Relaxed structures from a DFT study of the gas-phase oxidative addition Rh(acac)(CO) + CH4 → RhH(acac)(CH3)(CO); acac: acetylacetonate

They can include metastable forms and fragments. Learned potentials proposed many of the starting structures.

A free molecule (7 C, 11 H, 3 O and 1 Rh atoms, singlet), relaxed in ωB97X-D3(BJ):
22
pbc="F F F"
Rh 1.095 0.204 1.212
C 1.675 -1.251 2.514
H 1.023 -1.154 3.402
H 2.723 -1.228 2.852
H 1.472 -2.217 2.03
C -1.597 -2.298 -1.061
H -2.178 -2.69 -0.213
H -0.843 -3.057 -1.319
H -2.264 -2.137 -1.919
C -0.892 -1.034 -0.63
O -0.118 -1.187 0.377
C -1.133 0.158 -1.324
H -1.824 0.111 -2.166
C -0.591 1.423 -1.002
C -1.011 2.628 -1.814
H -0.113 3.096 -2.246
H -1.473 3.367 -1.142
H -1.715 2.374 -2.617
O 0.228 1.659 -0.067
C 2.233 1.375 2.065
O 2.97 2.069 2.587
H 2.332 -0.212 0.48

An intermediate (7 C, 11 H, 3 O and 1 Rh atoms, singlet), relaxed in ωB97X-D3(BJ):
22
pbc="F F F"
Rh -1.01 -0.466 1.089
C 1.067 -0.804 -2.674
H 1.788 -0.16 -3.195
H 0.182 -0.952 -3.311
H 1.518 -1.794 -2.504
C 0.628 -0.229 -1.349
O -0.207 -0.944 -0.706
C 1.145 1.006 -0.925
H 1.855 1.502 -1.586
C 0.826 1.659 0.28
C 1.474 2.988 0.592
H 2.024 2.905 1.542
H 2.16 3.317 -0.199
H 0.689 3.746 0.734
O 0.023 1.252 1.177
C -1.765 -0.063 2.721
O -2.23 0.196 3.735
C -2.015 -2.635 0.924
H -2.756 -3.085 1.596
H -1.921 -3.179 -0.022
H -1.032 -2.64 1.432
H -2.441 -1.62 0.649
